Relaxed crystal structures

ZrWTc2 (Fm-3m), relaxed in r2SCAN:
{"group": "Fm-3m", "cell": {"a": 6.37}, "sites": [["Zr", "4a", 0, 0, 0], ["W", "4b", 0.5, 0.5, 0.5], ["Tc", "8c", 0.25, 0.25, 0.25]]}

LiWRu2 (Fm-3m), relaxed in r2SCAN:
{"group": "Fm-3m", "cell": {"a": 6.001}, "sites": [["Li", "4a", 0, 0, 0], ["W", "4b", 0.5, 0.5, 0.5], ["Ru", "8c", 0.25, 0.25, 0.25]]}

ScWTc2 (Fm-3m), relaxed in r2SCAN:
{"group": "Fm-3m", "cell": {"a": 6.298}, "sites": [["Sc", "4a", 0, 0, 0], ["W", "4b", 0.5, 0.5, 0.5], ["Tc", "8c", 0.25, 0.25, 0.25]]}

WTc2Si (Fm-3m), relaxed in r2SCAN:
{"group": "Fm-3m", "cell": {"a": 6.07}, "sites": [["W", "4a", 0, 0, 0], ["Tc", "8c", 0.25, 0.25, 0.25], ["Si", "4b", 0.5, 0.5, 0.5]]}

HfWTc2 (Fm-3m), relaxed in r2SCAN:
{"group": "Fm-3m", "cell": {"a": 6.346}, "sites": [["Hf", "4a", 0, 0, 0], ["W", "4b", 0.5, 0.5, 0.5], ["Tc", "8c", 0.25, 0.25, 0.25]]}

WRu2Zn (Fm-3m), relaxed in r2SCAN:
{"group": "Fm-3m", "cell": {"a": 6.077}, "sites": [["W", "4a", 0, 0, 0], ["Ru", "8c", 0.25, 0.25, 0.25], ["Zn", "4b", 0.5, 0.5, 0.5]]}

MgWRu2 (Fm-3m), relaxed in r2SCAN:
{"group": "Fm-3m", "cell": {"a": 6.145}, "sites": [["Mg", "4a", 0, 0, 0], ["W", "4b", 0.5, 0.5, 0.5], ["Ru", "8c", 0.25, 0.25, 0.25]]}

TiVW2 (Fm-3m), relaxed in r2SCAN:
{"group": "Fm-3m", "cell": {"a": 6.226}, "sites": [["V", "4a", 0, 0, 0], ["Ti", "4b", 0.5, 0.5, 0.5], ["W", "8c", 0.25, 0.25, 0.25]]}
